Relaxed structures: I4/mmm In(001) on P63/mmc Ti2InN(10-11)

12 cells of In(001) on 3 of Ti2InN(10-11), with [110] along [1-210]; the film is strained by +1.6% and −1.7% in the plane and +0.4% along its normal. The learned potential PET-MAD placed the film on the substrate, for up to three pairs of terminations. DFT then relaxed up to 6 Å on each side of the interface, with the rest of the substrate held and the rest of the film rigid, and the same atoms of each slab alone.

The interface (In90N30Ti60), relaxed in r2SCAN+rVV10:
180
Lattice="-9.1948 0 0 -4.5974 -14.2486 0 0 0 38.4" pbc="T T F"
In -9.187 -5.695 7.192
In -6.122 -5.695 7.192
In -3.058 -5.695 7.192
N -10.727 -9.404 7.423
N -7.662 -9.404 7.423
N -4.597 -9.404 7.423
Ti -7.655 -3.236 7.985
Ti -4.59 -3.236 7.985
Ti -1.525 -3.236 7.985
Ti -12.258 -10.197 8.181
Ti -9.193 -10.197 8.181
Ti -6.128 -10.197 8.181
N -9.192 -2.003 8.43
N -6.127 -2.003 8.43
N -3.062 -2.003 8.43
Ti -10.727 -7.917 8.636
Ti -7.662 -7.917 8.636
Ti -4.597 -7.917 8.636
In -10.723 -12.565 9.222
In -7.659 -12.565 9.222
In -4.593 -12.565 9.222
Ti -7.659 -0.819 9.158
Ti -4.594 -0.819 9.158
Ti -1.529 -0.819 9.158
N -9.196 -8.842 9.736
N -6.131 -8.842 9.736
N -3.066 -8.842 9.736
In -10.722 -5.3 9.929
In -7.657 -5.3 9.929
In -4.592 -5.3 9.929
Ti -9.193 -2.772 10.452
Ti -6.128 -2.772 10.452
Ti -3.063 -2.772 10.452
Ti -10.727 -9.77 10.842
Ti -7.663 -9.77 10.842
Ti -4.598 -9.77 10.842
N -7.661 -1.482 11.088
N -4.596 -1.482 11.088
N -1.531 -1.482 11.088
Ti -9.197 -7.443 11.282
Ti -6.132 -7.443 11.282
Ti -3.067 -7.443 11.282
Ti -9.194 -0.229 11.725
Ti -6.129 -0.229 11.725
Ti -3.064 -0.229 11.725
In -12.26 -11.991 11.979
In -9.195 -11.991 11.979
In -6.13 -11.991 11.979
N -10.728 -8.359 12.354
N -7.664 -8.359 12.354
N -4.599 -8.359 12.354
In -9.195 -4.757 12.566
In -6.13 -4.757 12.566
In -3.065 -4.757 12.566
Ti -7.662 -2.257 12.993
Ti -4.597 -2.257 12.993
Ti -1.533 -2.257 12.993
Ti -9.195 -9.299 13.427
Ti -6.13 -9.299 13.427
Ti -3.065 -9.299 13.427
N -9.195 -0.989 13.653
N -6.13 -0.989 13.653
N -3.065 -0.989 13.653
Ti -10.727 -6.928 13.878
Ti -7.662 -6.928 13.878
Ti -4.597 -6.928 13.878
Ti -12.257 -13.955 14.275
Ti -9.194 -13.957 14.28
Ti -6.13 -13.957 14.274
In -10.726 -11.463 14.67
In -7.655 -11.458 14.685
In -4.604 -11.458 14.673
N -3.071 -7.851 14.945
N -9.192 -7.849 14.95
N -6.134 -7.857 14.95
In -4.589 -4.27 15.236
In -7.677 -4.265 15.258
In -1.527 -4.258 15.261
Ti -9.191 -1.762 15.564
Ti -6.126 -1.766 15.571
Ti -3.067 -1.761 15.574
Ti -10.729 -8.809 16.005
Ti -7.667 -8.802 16.029
Ti -4.6 -8.803 16.023
N -7.659 -0.48 16.211
N -4.593 -0.497 16.229
N -1.533 -0.484 16.205
Ti -9.205 -6.459 16.531
Ti -6.141 -6.471 16.517
Ti -3.064 -6.452 16.514
Ti -10.712 -13.467 16.828
Ti -7.662 -13.464 16.839
Ti -4.603 -13.461 16.817
In -12.253 -10.996 17.324
In -9.198 -11.007 17.342
In -6.119 -10.958 17.405
N -10.736 -7.408 17.567
N -7.662 -7.393 17.581
N -4.612 -7.4 17.562
In -6.122 -3.749 17.863
In -9.239 -3.709 18.04
In -3.054 -3.708 17.968
Ti -7.65 -1.206 18.143
Ti -1.525 -1.184 18.14
Ti -4.612 -1.206 18.193
Ti -9.201 -8.374 18.545
Ti -3.078 -8.379 18.52
N -13.751 -14.229 18.746
Ti -6.136 -8.267 18.69
N -10.754 -14.22 18.769
N -7.65 -14.23 18.764
Ti -4.59 -5.949 19.036
Ti -10.761 -6.026 19.131
Ti -7.718 -5.943 19.092
Ti -12.265 -13.036 19.409
Ti -9.18 -13.102 19.479
Ti -6.105 -13.118 19.487
In -10.724 -10.454 20.071
In -4.569 -10.491 20.132
In -7.67 -10.442 20.073
In -6.895 -2.99 20.652
In -3.263 -4.262 21.067
In -1.329 -1.688 21.077
In -8.95 -7.574 21.225
In -3.429 -7.549 21.182
In -9.362 -4.502 21.319
In -4.446 -1.358 21.316
In -6.144 -6.173 21.492
In -4.502 -13.39 21.989
In -10.768 -12.985 21.967
In -7.59 -12.713 22.104
In -6.012 -9.933 22.757
In -12.042 -10.254 23.21
In -11.051 -7.32 23.647
In -5.055 -3.915 23.603
In -9.17 -1.969 23.789
In -6.301 -1.167 23.83
In -8.453 -8.795 23.9
In -2.017 -4.333 23.94
In -7.897 -5.187 23.995
In -2.939 -0.827 24.067
In -5.149 -7.367 24.162
In -9.524 -11.997 24.39
In -5.101 -12.242 24.521
In -11.984 -12.186 26.488
In -7.387 -12.186 26.488
In -9.685 -9.811 26.488
In -5.088 -9.811 26.488
In -7.387 -7.436 26.488
In -2.789 -7.436 26.488
In -9.685 -5.061 26.488
In -5.088 -5.061 26.488
In -7.387 -2.687 26.488
In -2.789 -2.687 26.488
In -5.088 -0.312 26.488
In -0.491 -0.312 26.488
In -9.684 -12.191 28.855
In -5.087 -12.191 28.855
In -11.983 -9.816 28.855
In -7.386 -9.816 28.855
In -9.684 -7.441 28.855
In -5.087 -7.441 28.855
In -7.386 -5.067 28.855
In -2.788 -5.067 28.855
In -9.684 -2.692 28.855
In -5.087 -2.692 28.855
In -7.386 -0.317 28.855
In -2.788 -0.317 28.855
In -11.983 -12.187 31.223
In -7.385 -12.187 31.223
In -9.684 -9.812 31.223
In -5.087 -9.812 31.223
In -7.385 -7.437 31.223
In -2.788 -7.437 31.223
In -9.684 -5.063 31.223
In -5.087 -5.063 31.223
In -7.385 -2.688 31.223
In -2.788 -2.688 31.223
In -5.087 -0.313 31.223
In -0.489 -0.313 31.223

The strained slab of I4/mmm In(001) alone (In60), relaxed in r2SCAN+rVV10:
60
Lattice="-9.1948 0 0 -4.5974 -14.2486 0 0 0 23.04" pbc="T T F"
In -11.933 -12.193 6.75
In -7.335 -12.193 6.75
In -9.634 -9.819 6.75
In -5.036 -9.819 6.75
In -7.335 -7.444 6.75
In -2.738 -7.444 6.75
In -9.634 -5.069 6.75
In -5.036 -5.069 6.75
In -7.335 -2.694 6.75
In -2.738 -2.694 6.75
In -5.036 -0.32 6.75
In -0.439 -0.32 6.75
In -9.634 -12.195 9.109
In -5.037 -12.195 9.109
In -11.933 -9.82 9.109
In -7.335 -9.82 9.109
In -9.634 -7.445 9.109
In -5.037 -7.445 9.109
In -7.335 -5.07 9.109
In -2.738 -5.07 9.109
In -9.634 -2.696 9.109
In -5.037 -2.696 9.109
In -7.335 -0.321 9.109
In -2.738 -0.321 9.109
In -11.931 -12.195 11.506
In -7.334 -12.195 11.506
In -9.633 -9.82 11.506
In -5.035 -9.82 11.506
In -7.334 -7.445 11.506
In -2.736 -7.445 11.506
In -9.633 -5.07 11.506
In -5.035 -5.07 11.506
In -7.334 -2.696 11.506
In -2.736 -2.696 11.506
In -5.035 -0.321 11.506
In -0.438 -0.321 11.506
In -9.632 -12.2 13.873
In -5.034 -12.2 13.873
In -11.93 -9.825 13.873
In -7.333 -9.825 13.873
In -9.632 -7.451 13.873
In -5.034 -7.451 13.873
In -7.333 -5.076 13.873
In -2.735 -5.076 13.873
In -9.632 -2.701 13.873
In -5.034 -2.701 13.873
In -7.333 -0.326 13.873
In -2.735 -0.326 13.873
In -11.93 -12.196 16.24
In -7.333 -12.196 16.24
In -9.631 -9.821 16.24
In -5.034 -9.821 16.24
In -7.333 -7.447 16.24
In -2.735 -7.447 16.24
In -9.631 -5.072 16.24
In -5.034 -5.072 16.24
In -7.333 -2.697 16.24
In -2.735 -2.697 16.24
In -5.034 -0.322 16.24
In -0.437 -0.322 16.24

The interface (In90N30Ti60), relaxed in r2SCAN+rVV10:
180
Lattice="-9.1948 0 0 -4.5974 -14.2486 0 0 0 38.4" pbc="T T F"
In -10.722 -6.257 7.108
In -7.657 -6.257 7.108
In -4.592 -6.257 7.108
Ti -9.188 -3.767 7.913
Ti -6.123 -3.767 7.913
Ti -3.058 -3.767 7.913
Ti -10.727 -10.704 8.251
Ti -7.662 -10.704 8.251
Ti -4.597 -10.704 8.251
N -7.661 -2.53 8.356
N -4.596 -2.53 8.356
N -1.531 -2.53 8.356
Ti -9.194 -8.431 8.617
Ti -6.129 -8.431 8.617
Ti -3.064 -8.431 8.617
In -12.26 -13.072 9.101
In -9.195 -13.072 9.101
In -6.13 -13.072 9.101
Ti -9.193 -1.333 9.083
Ti -6.128 -1.333 9.083
Ti -3.063 -1.333 9.083
N -10.728 -9.315 9.711
N -7.663 -9.315 9.711
N -4.598 -9.315 9.711
In -9.189 -5.812 9.861
In -6.124 -5.812 9.861
In -3.059 -5.812 9.861
Ti -7.66 -3.275 10.388
Ti -4.595 -3.275 10.388
Ti -1.53 -3.275 10.388
Ti -12.259 -10.274 10.741
Ti -9.194 -10.274 10.741
Ti -6.129 -10.274 10.741
N -9.193 -1.987 11.023
N -6.128 -1.987 11.023
N -3.063 -1.987 11.023
Ti -10.729 -7.956 11.237
Ti -7.664 -7.956 11.237
Ti -4.599 -7.956 11.237
Ti -7.662 -0.732 11.655
Ti -4.597 -0.732 11.655
Ti -1.532 -0.732 11.655
In -10.726 -12.49 11.91
In -7.662 -12.49 11.91
In -4.597 -12.49 11.91
N -9.196 -8.862 12.307
N -6.131 -8.862 12.307
N -3.066 -8.862 12.307
In -10.725 -5.27 12.489
In -7.661 -5.27 12.489
In -4.596 -5.27 12.489
Ti -9.195 -2.751 12.937
Ti -6.13 -2.751 12.937
Ti -3.065 -2.751 12.937
Ti -10.727 -9.793 13.372
Ti -7.662 -9.793 13.372
Ti -4.597 -9.793 13.372
N -7.662 -1.483 13.598
N -4.597 -1.483 13.598
N -1.532 -1.483 13.598
Ti -9.195 -7.422 13.823
Ti -6.13 -7.422 13.823
Ti -3.065 -7.422 13.823
Ti -9.195 -0.215 14.258
Ti -6.13 -0.215 14.258
Ti -3.065 -0.215 14.258
In -12.264 -11.966 14.617
In -9.195 -11.966 14.619
In -6.126 -11.966 14.616
N -10.729 -8.357 14.897
N -7.661 -8.356 14.897
N -4.598 -8.358 14.899
In -9.195 -4.761 15.144
In -6.126 -4.752 15.182
In -3.068 -4.752 15.181
Ti -7.665 -2.263 15.537
Ti -4.6 -2.26 15.53
Ti -1.532 -2.262 15.536
Ti -9.193 -9.303 15.957
Ti -6.129 -9.302 15.965
Ti -3.064 -9.303 15.964
N -9.196 -0.997 16.19
N -6.133 -0.99 16.186
N -3.065 -0.991 16.186
Ti -10.729 -6.942 16.434
Ti -7.664 -6.941 16.437
Ti -4.597 -6.938 16.429
Ti -12.268 -13.962 16.796
Ti -9.195 -13.967 16.793
Ti -6.123 -13.961 16.796
In -10.73 -11.493 17.275
In -7.661 -11.493 17.27
In -4.597 -11.482 17.305
N -9.195 -7.892 17.517
N -6.122 -7.883 17.51
N -3.072 -7.885 17.511
In -7.707 -4.221 17.864
In -4.596 -4.206 17.891
In -1.49 -4.222 17.865
Ti -6.147 -1.69 18.135
Ti -3.051 -1.69 18.135
Ti -9.197 -1.682 18.151
Ti -10.734 -8.81 18.546
Ti -7.651 -8.81 18.548
Ti -4.596 -8.772 18.587
N -7.646 -0.466 18.739
N -4.602 -0.466 18.73
N -1.554 -0.464 18.735
Ti -9.193 -6.533 19.112
Ti -6.142 -6.492 19.067
Ti -3.049 -6.494 19.067
Ti -10.742 -13.534 19.416
Ti -7.656 -13.531 19.407
Ti -4.604 -13.596 19.463
In -9.197 -10.863 19.944
N -10.741 -7.387 19.916
N -7.648 -7.39 19.915
N -4.598 -7.323 19.906
In -12.283 -10.973 20.027
In -6.117 -10.981 20.018
In -6.585 -3.861 20.609
In -2.6 -3.869 20.619
In -4.586 -1.584 21.008
In -9.215 -2.125 21.156
In -11.116 -8.684 21.749
In -7.221 -8.679 21.744
In -4.598 -5.912 21.771
In -9.18 -5.349 21.848
In -12.168 -13.652 21.994
In -6.242 -13.672 21.988
In -9.198 -12.832 22.018
In -4.611 -10.862 22.768
In -6.961 -2.278 23.335
In -2.269 -2.238 23.412
In -4.546 -8.235 23.976
In -7.09 -6.403 23.991
In -2.093 -6.384 23.999
In -9.163 -8.988 24.148
In -11.174 -11.504 24.206
In -7.216 -11.546 24.206
In -4.616 -4.139 24.305
In -4.692 -0.353 24.252
In -4.589 -13.947 24.498
In -9.188 -3.999 24.483
In -11.494 -13.82 26.584
In -6.896 -13.82 26.584
In -9.195 -11.445 26.584
In -4.597 -11.445 26.584
In -11.494 -9.071 26.584
In -6.896 -9.071 26.584
In -9.195 -6.696 26.584
In -4.597 -6.696 26.584
In -6.896 -4.321 26.584
In -2.299 -4.321 26.584
In -9.195 -1.946 26.584
In -4.597 -1.946 26.584
In -9.194 -13.825 28.951
In -4.596 -13.825 28.951
In -11.493 -11.451 28.951
In -6.895 -11.451 28.951
In -9.194 -9.076 28.951
In -4.596 -9.076 28.951
In -6.895 -6.701 28.951
In -2.298 -6.701 28.951
In -9.194 -4.326 28.951
In -4.596 -4.326 28.951
In -6.895 -1.952 28.951
In -2.298 -1.952 28.951
In -11.492 -13.822 31.319
In -6.895 -13.822 31.319
In -9.194 -11.447 31.319
In -4.596 -11.447 31.319
In -11.492 -9.072 31.319
In -6.895 -9.072 31.319
In -9.194 -6.697 31.319
In -4.596 -6.697 31.319
In -6.895 -4.322 31.319
In -2.298 -4.322 31.319
In -9.194 -1.948 31.319
In -4.596 -1.948 31.319
